Relaxed surfaces of NaBaReTaO6 (P42/mmc)

Miller indices refer to the conventional cell with roughly a = 5.7 Å, c = 7.9 Å. A slab's termination, or an adsorbate's site, needn't be the most stable one. Unless it was free, the lattice is the bulk crystal's, which may come from another functional.

A (110) slab (8 Ba, 8 Na, 48 O, 8 Re and 8 Ta atoms, net moment 0.2 μB), relaxed in r2SCAN with the first 40 atoms held:
80
Lattice="7.9671 0 0 0 7.991 0 0 0 29.8012" pbc="T T F"
O 1.992 0 11.895
O 5.975 0 11.895
Ba 0 1.998 11.912
Na 3.984 1.998 11.912
O 1.992 3.995 11.93
O 5.975 3.995 11.93
Na 0 5.993 11.912
Ba 3.984 5.993 11.912
O 0 0 13.91
Re 1.992 0 13.91
O 3.984 0 13.91
Re 5.975 0 13.91
O 1.992 2.015 13.91
O 5.975 2.015 13.91
O 0 3.995 13.91
Ta 1.992 3.995 13.91
O 3.984 3.995 13.91
Ta 5.975 3.995 13.91
O 1.992 5.976 13.91
O 5.975 5.976 13.91
O 1.992 0 15.925
O 5.975 0 15.925
Na 0 1.998 15.908
Ba 3.984 1.998 15.908
O 1.992 3.995 15.891
O 5.975 3.995 15.891
Ba 0 5.993 15.908
Na 3.984 5.993 15.908
O 0 0 17.906
Ta 1.992 0 17.906
O 3.984 0 17.906
Ta 5.975 0 17.906
O 1.992 1.981 17.906
O 5.975 1.981 17.906
O 0 3.995 17.906
Re 1.992 3.995 17.906
O 3.984 3.995 17.906
Re 5.975 3.995 17.906
O 1.992 6.01 17.906
O 5.975 6.01 17.906
O 1.992 0 7.941
O 5.975 0 7.935
Ba 3.949 2.051 7.865
O 1.992 3.995 7.938
Ba 0.035 5.94 7.865
O 5.975 3.995 7.984
Na 0.016 2.054 8.287
Na 3.968 5.937 8.287
Ta 1.992 0 9.846
Ta 5.975 0 9.829
O 3.983 0.009 9.894
O 1.992 1.987 9.891
O 5.97 1.987 9.887
Re 1.992 3.995 9.882
O 4.006 3.966 9.912
Re 5.975 3.995 9.876
O 7.944 4.025 9.912
O 1.991 6.004 9.891
O 5.981 6.004 9.887
O 0.001 7.982 9.894
O 1.992 0 19.848
O 5.975 0 19.944
O 5.975 3.995 19.934
Ba 0.046 1.929 19.967
O 1.992 3.995 19.97
Ba 3.938 6.062 19.967
Na 3.887 1.795 20.283
Na 0.097 6.196 20.283
Ta 1.992 3.995 21.828
Ta 5.975 3.995 21.777
Re 5.975 0 21.871
O 5.961 2.034 21.924
O 5.989 5.957 21.924
O 7.966 0.003 22.015
O 2.003 2.045 22.028
O 3.989 4.012 22
O 7.962 3.979 22
O 1.981 5.946 22.028
O 3.984 7.988 22.015
Re 1.992 0 22.115

A (112) slab (8 Ba, 8 Na, 48 O, 8 Re and 8 Ta atoms), relaxed in r2SCAN with the first 32 atoms held:
80
Lattice="7.991 0 0 0 11.2841 0 0 0 27.084" pbc="T T F"
Ta 0 1.389 12.132
O 1.981 1.389 12.132
Re 3.995 1.389 12.132
O 6.01 1.389 12.132
Ba 1.998 4.21 12.132
Na 5.993 4.21 12.132
Re 0 7.031 12.132
O 2.015 7.031 12.132
Ta 3.995 7.031 12.132
O 5.976 7.031 12.132
Ba 1.998 9.853 12.132
Na 5.993 9.853 12.132
O 0 2.796 13.542
O 3.995 2.796 13.542
O 3.995 5.629 13.53
O 0 8.438 13.542
O 3.995 8.438 13.542
O 0 11.271 13.53
O 0 5.605 13.554
O 3.995 11.247 13.554
Na 1.998 1.381 14.953
Ba 5.993 1.381 14.953
Ta 0 4.202 14.953
O 1.981 4.202 14.953
Re 3.995 4.202 14.953
O 6.01 4.202 14.953
Na 1.998 7.023 14.953
Ba 5.993 7.023 14.953
Re 0 9.844 14.953
O 2.015 9.844 14.953
Ta 3.995 9.844 14.953
O 5.976 9.844 14.953
Na 2.166 1.035 7.768
O 3.932 10.826 7.762
O 3.823 2.782 7.944
O 0.074 11.277 8.025
O 3.885 5.701 8.203
Ba 5.804 1.325 8.62
Ta 3.779 4.139 9.179
Ba 5.8 7.01 9.229
O 6.037 9.811 9.24
Re 3.97 9.978 9.346
O 1.973 9.751 9.35
Ta 0.02 10.031 9.375
O 1.825 4.215 9.496
O 6.014 4.152 9.461
Na 2.166 6.986 9.547
Re 7.883 4.088 9.763
O 7.953 2.345 10.229
O 7.952 5.785 10.491
O 0.005 8.358 10.598
O 4.007 8.414 10.733
O 3.984 2.766 10.753
O 3.985 5.594 10.829
O 7.935 11.13 10.864
O 4.066 11.171 10.85
O 0.071 0.063 16.233
O 3.939 0.104 16.22
O 7.981 5.64 16.255
O 7.98 8.468 16.331
O 0.012 2.82 16.351
O 4.001 2.876 16.486
O 3.956 5.449 16.592
O 3.957 8.889 16.855
Re 3.888 7.146 17.321
Na 6.161 4.247 17.537
O 5.821 7.019 17.588
O 2.019 7.082 17.623
Ta 4.016 1.202 17.709
Re 7.966 1.256 17.738
O 5.968 1.482 17.734
O 2.041 1.422 17.844
Ba 1.805 4.223 17.855
Ta 7.774 7.095 17.905
Ba 1.809 9.909 18.463
O 7.88 5.532 18.881
O 7.818 8.452 19.14
O 4.069 11.24 19.059
O 7.928 0.407 19.322
Na 6.162 10.198 19.315

A (001) slab (8 Ba, 8 Na, 48 O, 8 Re and 8 Ta atoms, net moment 2 μB), relaxed in r2SCAN with the first 40 atoms held:
80
Lattice="7.991 0 0 0 7.991 0 0 0 29.7425" pbc="T T F"
O 0 0 11.884
O 3.995 0 11.884
Ba 1.998 1.998 11.884
Na 5.993 1.998 11.884
O 0 3.995 11.884
O 3.995 3.995 11.884
Na 1.998 5.993 11.884
Ba 5.993 5.993 11.884
Re 0 0 13.875
O 2.015 0 13.875
Ta 3.995 0 13.875
O 5.976 0 13.875
O 0 2.015 13.875
O 3.995 1.981 13.875
Ta 0 3.995 13.875
O 1.981 3.995 13.875
Re 3.995 3.995 13.875
O 6.01 3.995 13.875
O 0 5.976 13.875
O 3.995 6.01 13.875
O 0 0 15.867
O 3.995 0 15.867
Na 1.998 1.998 15.867
Ba 5.993 1.998 15.867
O 0 3.995 15.867
O 3.995 3.995 15.867
Ba 1.998 5.993 15.867
Na 5.993 5.993 15.867
Re 0 0 17.859
O 2.015 0 17.859
Ta 3.995 0 17.859
O 5.976 0 17.859
O 0 2.015 17.859
O 3.995 1.981 17.859
Ta 0 3.995 17.859
O 1.981 3.995 17.859
Re 3.995 3.995 17.859
O 6.01 3.995 17.859
O 0 5.976 17.859
O 3.995 6.01 17.859
Ba 6.064 1.927 7.845
Ba 1.927 6.064 7.845
O 0 0 7.919
O 3.995 0 7.903
O 0 3.995 7.903
O 3.995 3.995 8.033
Na 1.964 1.964 8.27
Na 6.027 6.027 8.27
Ta 3.995 0 9.804
Ta 0 3.995 9.804
Re 0 0 9.886
O 2.011 -0.001 9.866
O 5.98 0.001 9.866
O -0.001 2.011 9.866
O 4.021 2 9.888
O 2 4.021 9.888
Re 3.995 3.995 9.893
O 5.991 3.97 9.888
O 0.001 5.98 9.866
O 3.97 5.991 9.888
O 0 0 19.831
O 3.995 3.995 19.806
O 3.995 0 19.908
Ba 2.052 2.052 19.919
O 0 3.995 19.908
Ba 5.939 5.939 19.919
Na 5.89 2.101 20.28
Na 2.101 5.89 20.28
Re 0 0 21.698
Ta 3.995 0 21.796
O 5.979 0.006 21.843
O 7.985 2.012 21.843
Ta 0 3.995 21.796
O 0.006 5.979 21.843
O 2.012 7.985 21.843
O 3.994 1.952 21.992
O 1.952 3.994 21.992
Re 3.995 3.995 22.049
O 6.039 3.996 21.992
O 3.996 6.039 21.992

A (210) slab (20 Ba, 20 Na, 120 O, 20 Re and 20 Ta atoms), relaxed in r2SCAN with the first 72 atoms held:
200
Lattice="7.9671 0 0 0 25.2696 0 0 0 28.4348" pbc="T T F"
Na 0 5.054 12.306
Ba 3.984 5.054 12.306
O 0 11.371 12.306
Ta 1.992 11.371 12.306
O 3.984 11.371 12.306
Ta 5.975 11.371 12.306
Na 0 17.689 12.306
Ba 3.984 17.689 12.306
O 0 24.006 12.306
Ta 1.992 24.006 12.306
O 3.984 24.006 12.306
Ta 5.975 24.006 12.306
O 1.992 9.492 12.932
O 5.975 9.492 12.932
O 1.992 22.127 12.932
O 5.975 22.127 12.932
O 1.992 3.164 12.954
O 5.975 3.164 12.954
O 1.992 15.799 12.954
O 5.975 15.799 12.954
Ba 0 1.263 13.57
Na 3.984 1.263 13.57
O 0 7.581 13.57
Re 1.992 7.581 13.57
O 3.984 7.581 13.57
Re 5.975 7.581 13.57
Ba 0 13.898 13.57
Na 3.984 13.898 13.57
O 0 20.216 13.57
Re 1.992 20.216 13.57
O 3.984 20.216 13.57
Re 5.975 20.216 13.57
O 1.992 5.67 14.207
O 5.975 5.67 14.207
O 1.992 11.998 14.185
O 5.975 11.998 14.185
O 1.992 18.304 14.207
O 5.975 18.304 14.207
O 1.992 24.633 14.185
O 5.975 24.633 14.185
O 0 3.79 14.833
Ta 1.992 3.79 14.833
O 3.984 3.79 14.833
Ta 5.975 3.79 14.833
Na 0 10.108 14.833
Ba 3.984 10.108 14.833
O 0 16.425 14.833
Ta 1.992 16.425 14.833
O 3.984 16.425 14.833
Ta 5.975 16.425 14.833
Na 0 22.743 14.833
Ba 3.984 22.743 14.833
O 1.992 1.911 15.459
O 5.975 1.911 15.459
O 1.992 8.218 15.481
O 5.975 8.218 15.481
O 1.992 14.546 15.459
O 5.975 14.546 15.459
O 1.992 20.853 15.481
O 5.975 20.853 15.481
O 0 0 16.096
Re 1.992 0 16.096
O 3.984 0 16.096
Re 5.975 0 16.096
Ba 0 6.317 16.096
Na 3.984 6.317 16.096
O 0 12.635 16.096
Re 1.992 12.635 16.096
O 3.984 12.635 16.096
Re 5.975 12.635 16.096
Ba 0 18.952 16.096
Na 3.984 18.952 16.096
O 5.916 5.089 8.054
O 5.916 17.724 8.055
O 2.143 7.642 8.275
O 2.143 20.277 8.275
Ba 7.888 3.375 8.426
O 5.964 7.856 8.417
Ba 7.888 16.01 8.426
O 5.964 20.491 8.416
Na 4.155 3.624 8.841
O 0.063 9.58 8.77
Na 4.155 16.259 8.841
O 0.063 22.215 8.77
Re 5.884 9.548 8.927
Re 5.884 22.182 8.927
Re 1.934 9.4 8.952
Re 1.934 22.034 8.952
O 2.003 1.813 9.135
O 3.988 9.6 9.054
O 2.003 14.447 9.135
O 3.988 22.235 9.054
O 5.953 1.876 9.154
O 5.953 14.511 9.154
Ba 3.939 0.083 9.554
Ta 5.985 6.094 9.564
O 0.044 6.3 9.649
Ba 3.939 12.718 9.554
Ta 5.985 18.729 9.564
O 0.044 18.935 9.649
O 3.993 6.272 9.768
Ta 2.021 6.387 9.8
O 3.993 18.907 9.768
Ta 2.021 19.022 9.799
Na 0.041 0.097 10.012
Na 0.041 12.732 10.012
O 2.019 4.448 10.067
O 2.019 17.083 10.067
O 6.065 10.84 10.269
O 6.065 23.475 10.269
O 1.964 10.8 10.36
O 1.964 23.434 10.36
O 6.05 4.42 10.561
O 6.05 17.055 10.561
O 0.011 2.487 10.992
Re 2.004 2.5 10.962
O 3.992 2.508 11.018
Re 5.983 2.484 11.029
O 0.011 15.121 10.992
Re 2.004 15.135 10.962
O 3.992 15.142 11.018
Re 5.983 15.119 11.029
Na 4.064 8.616 11.329
Ba 7.907 8.733 11.263
Na 4.064 21.251 11.33
Ba 7.907 21.368 11.263
O 5.967 0.558 11.633
O 1.989 6.905 11.616
O 5.953 6.987 11.595
O 5.967 13.193 11.633
O 1.989 19.54 11.616
O 5.953 19.622 11.595
O 2.003 0.618 11.674
O 2.003 13.253 11.674
O 1.989 4.387 16.728
O 5.937 4.502 16.712
O 1.989 17.022 16.728
O 5.937 17.137 16.712
O 1.964 10.736 16.764
O 6.011 10.74 16.763
O 1.964 23.371 16.764
O 6.011 23.374 16.763
Ba 3.959 2.583 17.34
Ba 3.959 15.218 17.34
Na 0.17 2.568 17.393
O 0.002 8.827 17.396
O 3.989 8.796 17.356
Ta 2.007 8.889 17.4
Ta 5.976 8.893 17.44
Na 0.17 15.202 17.393
O 3.989 21.431 17.356
O 0.002 21.462 17.396
Ta 2.007 21.524 17.4
Ta 5.976 21.528 17.44
O 2.025 6.887 17.836
O 2.025 19.522 17.836
O 1.954 0.695 17.975
O 6.03 0.774 17.979
O 5.987 6.926 18.024
O 1.954 13.329 17.975
O 6.03 13.409 17.979
O 5.987 19.561 18.024
Re 5.991 4.955 18.595
O 7.96 5.026 18.609
Re 5.991 17.59 18.595
O 7.96 17.66 18.609
Re 1.966 5.086 18.727
O 3.979 5.102 18.668
Re 1.966 17.721 18.727
O 3.979 17.737 18.667
O 2.013 3.261 19.242
Ba 0.004 11.17 19.213
O 2.013 15.896 19.242
Ba 0.004 23.805 19.213
O 1.978 9.227 19.272
O 5.95 9.357 19.282
O 1.978 21.861 19.272
O 5.95 21.992 19.282
Na 0.139 7.429 19.465
Na 0.139 20.064 19.465
O 5.947 3.381 19.639
O 5.947 16.016 19.639
Ta 2.001 1.286 19.729
Ta 2.001 13.92 19.729
Ta 6.015 1.347 19.752
O 3.991 1.42 19.823
O 0.021 1.48 19.8
Ta 6.015 13.982 19.752
O 0.021 14.115 19.8
O 3.991 14.055 19.823
Ba 3.959 7.568 19.859
Ba 3.959 20.202 19.859
Na 4.042 11.443 20.159
Na 4.042 24.078 20.159
O 1.896 5.939 20.297
O 1.896 18.574 20.297
O 1.971 12.353 20.667
O 6.031 12.444 20.72
O 1.971 24.988 20.667
O 6.031 25.079 20.72

A (001) slab (16 Ba, 16 Na, 96 O, 16 Re and 16 Ta atoms), relaxed in r2SCAN:
160
Lattice="7.991 0 0 0 15.9819 0 0 0 31.7343" pbc="T T F"
Ba 2.136 10.151 7.825
Ba 6.081 13.916 7.842
O 4.026 8.343 7.868
O 4.026 11.88 7.937
O 0.026 12.085 7.892
O 0.005 15.628 7.964
Na 5.71 10.095 8.263
Na 1.759 14.017 8.29
Ta 3.969 7.937 9.65
O 3.937 14.081 9.646
O 7.945 9.953 9.736
Re 7.974 0.025 9.791
O 7.977 2.039 9.765
O 1.974 4.013 9.849
O 3.993 5.972 9.8
O 1.99 8.002 9.817
O 6.012 7.982 9.829
Ta 7.977 11.964 9.786
O 5.908 15.969 9.768
O 3.963 1.993 9.934
O 6.007 3.995 9.911
O 7.952 5.962 9.915
O 1.969 11.982 9.872
Re 3.985 12.025 9.879
O 5.998 12.012 9.869
O 2.014 15.978 9.852
Ta 3.955 0.066 10.026
Re 3.981 4.009 10.012
Ta 7.989 3.957 9.988
Re 7.942 7.93 10.031
O 3.952 9.997 10.009
O 7.935 13.946 10.008
Na 5.864 6.028 11.592
Na 2.119 10.002 11.724
Na 1.855 1.908 11.776
Ba 2.022 6.02 11.842
O 4.03 7.916 11.843
O 0.016 0.102 11.887
Ba 6.029 1.961 11.883
O 0.05 3.911 11.855
O 4.007 3.99 11.889
O 0.141 8.121 11.899
Ba 5.952 10.001 11.85
O 0.025 11.867 11.878
O 4.009 12.092 11.914
Na 6.141 13.948 11.859
Ba 1.961 13.97 11.886
O 4.009 15.919 11.878
O 4.008 1.967 13.848
O 0.019 5.974 13.804
Ta 4.021 7.981 13.78
O 6.007 7.996 13.848
O 4.003 9.969 13.817
Ta 0.008 11.967 13.829
O 7.977 13.959 13.798
Re 0.012 0 13.857
O 0.014 2.02 13.917
Ta 0.019 3.996 13.925
O 1.999 3.997 13.874
Re 4.012 3.982 13.887
O 6.032 3.981 13.863
O 4.007 5.996 13.894
Re 0.029 7.993 13.9
O 2.045 7.973 13.893
O 1.987 11.994 13.886
Re 4.004 11.998 13.873
O 6.019 11.982 13.879
O 3.989 14.007 13.941
O 2.032 15.977 13.884
O 5.984 15.971 13.865
O 7.974 9.999 13.975
Ta 4.008 15.975 13.963
O 4.022 3.954 15.845
Na 2.014 5.993 15.844
O 4.044 8.028 15.841
Ba 2.019 9.983 15.842
Na 6.006 9.974 15.782
O 4.044 0.037 15.893
Ba 2.019 1.992 15.892
O 0.028 4.058 15.863
Ba 6.013 5.993 15.852
O 0.021 7.927 15.857
O 4.022 11.945 15.889
O 0.028 12.049 15.871
Na 2.014 13.984 15.889
Ba 6.013 13.984 15.881
O 0.021 15.918 15.877
Na 6.006 1.983 15.952
Re 0.029 0.002 17.834
O 7.975 2.008 17.759
O 1.987 4.003 17.848
O 3.989 6.016 17.793
Ta 4.008 7.984 17.771
O 0.014 10.011 17.817
Ta 0.019 11.987 17.809
Re 4.012 11.973 17.846
O 4.007 13.987 17.841
O 2.046 15.964 17.841
O 6.007 0.005 17.886
O 4.003 1.978 17.917
Ta 0.008 3.977 17.905
Re 4.004 4.007 17.861
O 6.019 3.991 17.855
O 7.977 5.968 17.936
Re 0.012 7.991 17.877
O 2.032 7.986 17.85
O 5.984 7.98 17.869
O 4.008 9.958 17.886
O 1.999 11.988 17.86
O 6.032 11.972 17.872
O 0.019 13.965 17.93
Ta 4.021 15.972 17.954
O 0.142 0.13 19.835
O 4.009 4.101 19.82
Ba 1.961 5.979 19.848
O 0.016 8.093 19.847
O 4.007 11.981 19.845
Ba 5.953 2.01 19.884
O 0.024 3.875 19.856
Na 6.141 5.957 19.874
O 4.009 7.928 19.856
Ba 6.029 9.952 19.851
O 0.05 11.902 19.879
Ba 2.022 14.011 19.892
O 4.031 15.907 19.891
Na 2.119 2.012 20.009
Na 1.854 9.899 19.958
Na 5.864 14.018 20.141
O 3.952 2.006 21.724
O 7.935 5.955 21.726
Ta 3.955 8.057 21.708
Ta 7.989 11.948 21.746
Re 3.981 12.001 21.722
Re 7.942 15.921 21.703
O 3.963 9.984 21.8
O 6.007 11.986 21.823
O 7.952 13.953 21.819
O 1.99 0.012 21.917
O 1.969 3.991 21.862
Re 3.985 4.034 21.855
O 5.998 4.021 21.865
Ta 7.977 3.973 21.948
O 2.013 7.987 21.882
Re 7.974 8.016 21.943
O 1.974 12.004 21.885
O 3.993 13.964 21.934
O 6.013 15.973 21.905
O 7.945 1.962 21.999
O 5.908 7.979 21.966
O 7.977 10.03 21.97
O 3.937 6.091 22.088
Ta 3.968 15.928 22.084
Na 1.759 6.027 23.444
Na 5.71 2.103 23.471
O 4.026 3.889 23.797
O 0.026 4.094 23.842
O 0.005 7.637 23.77
O 4.026 0.352 23.865
Ba 2.136 2.16 23.908
Ba 6.081 5.926 23.892
